Relaxed structures from a DFT study of Ruddlesden-Popper Sr5Ti4O13; (001) film clamped to the lattice of SrRuO3

They can include metastable forms, forms that only their symmetry keeps from distorting, and reference structures, such as a clean host or a free molecule. Many lattices were held, and may come from another functional. Learned potentials proposed many of the starting structures, and made any amorphous part.

A crystal, started in the Ruddlesden–Popper n = 4 structure (Sr5Ti4O13), loosely relaxed in PBEsol while clamped as a (001) film:
{"group": "Cmc2_1", "cell": {"a": 35.69, "b": 5.516, "c": 5.516}, "sites": [["O", "4a", 0, 0.2288, 0.9984], ["O", "8b", 0.0522, 0.4957, 0.7428], ["O", "8b", 0.0566, 0.0045, 0.2515], ["O", "8b", 0.1088, 0.2684, 0.9971], ["O", "8b", 0.1616, 0.001, 0.7448], ["O", "8b", 0.1648, 0.4993, 0.2464], ["O", "8b", 0.2184, 0.2364, 0.9961], ["Sr", "4a", 0, 0.2503, 0.4871], ["Sr", "8b", 0.1079, 0.2506, 0.491], ["Sr", "8b", 0.2126, 0.2465, 0.4937], ["Ti", "8b", 0.0545, 0.2496, 0.9868], ["Ti", "8b", 0.1642, 0.2506, 0.9923]]}

A crystal, started in the Ruddlesden–Popper n = 4 structure (Sr5Ti4O13), relaxed in PBEsol while clamped as a (001) film:
{"group": "Cc", "cell": {"a": 35.733, "b": 5.516, "c": 5.516, "beta": 90.03}, "sites": [["O", "4a", 0.0338, 0.2547, 0.487], ["O", "4a", 0.0884, 0.0027, 0.7406], ["O", "4a", 0.0895, 0.4977, 0.2355], ["O", "4a", 0.1434, 0.2438, 0.4855], ["O", "4a", 0.1971, 0.4808, 0.755], ["O", "4a", 0.1984, 0.0191, 0.2167], ["O", "4a", 0.2522, 0.2565, 0.485], ["O", "4a", 0.306, 0.0191, 0.755], ["O", "4a", 0.3073, 0.4809, 0.2168], ["O", "4a", 0.3611, 0.2443, 0.4863], ["O", "4a", 0.415, 0.4971, 0.7408], ["O", "4a", 0.416, 0.0026, 0.2354], ["O", "4a", 0.4707, 0.2544, 0.4877], ["Sr", "4a", 0.0396, 0.2513, 0.9911], ["Sr", "4a", 0.1441, 0.2505, 0.9955], ["Sr", "4a", 0.2523, 0.2504, 0.9956], ["Sr", "4a", 0.3604, 0.2491, 0.9928], ["Sr", "4a", 0.4649, 0.2511, 0.9902], ["Ti", "4a", 0.0879, 0.2498, 0.4931], ["Ti", "4a", 0.1976, 0.2491, 0.4985], ["Ti", "4a", 0.3068, 0.2508, 0.4972], ["Ti", "4a", 0.4165, 0.2499, 0.4914]]}

A crystal, started in the Ruddlesden–Popper n = 4 structure (Sr5Ti4O13), relaxed in r2SCAN+rVV10 while clamped as a (001) film:
{"group": "Ccc2", "cell": {"a": 5.529, "b": 35.78, "c": 5.529}, "sites": [["O", "4c", 0.25, 0.25, 0.4873], ["O", "8d", 0.0006, 0.087, 0.2382], ["O", "8d", 0.0008, 0.4131, 0.7396], ["O", "8d", 0.006, 0.3044, 0.2315], ["O", "8d", 0.0061, 0.1956, 0.7436], ["O", "8d", 0.25, 0.3587, 0.4879], ["O", "8d", 0.25, 0.0317, 0.4887], ["Sr", "4c", 0.25, 0.25, 0.9928], ["Sr", "8d", 0.2499, 0.1422, 0.9918], ["Sr", "8d", 0.25, 0.0373, 0.9901], ["Ti", "8d", 0.2499, 0.3045, 0.4941], ["Ti", "8d", 0.25, 0.4141, 0.4909]]}

A crystal, started in the Ruddlesden–Popper n = 4 structure (Sr5Ti4O13), relaxed in LDA while clamped as a (001) film:
{"group": "C2/c", "cell": {"a": 35.394, "b": 5.465, "c": 5.465, "beta": 90.08}, "sites": [["O", "4e", 0, 0.2342, 0.75], ["O", "8f", 0.0528, 0.4804, 0.0197], ["O", "8f", 0.0561, 0.0194, 0.4807], ["O", "8f", 0.1089, 0.2645, 0.751], ["O", "8f", 0.162, 0.0025, 0.0023], ["O", "8f", 0.1645, 0.4973, 0.4972], ["O", "8f", 0.2186, 0.2391, 0.7508], ["Sr", "4e", 0, 0.2491, 0.25], ["Sr", "8f", 0.1082, 0.2504, 0.2461], ["Sr", "8f", 0.2127, 0.2473, 0.2488], ["Ti", "8f", 0.0546, 0.2502, 0.7476], ["Ti", "8f", 0.1643, 0.2504, 0.7479]]}
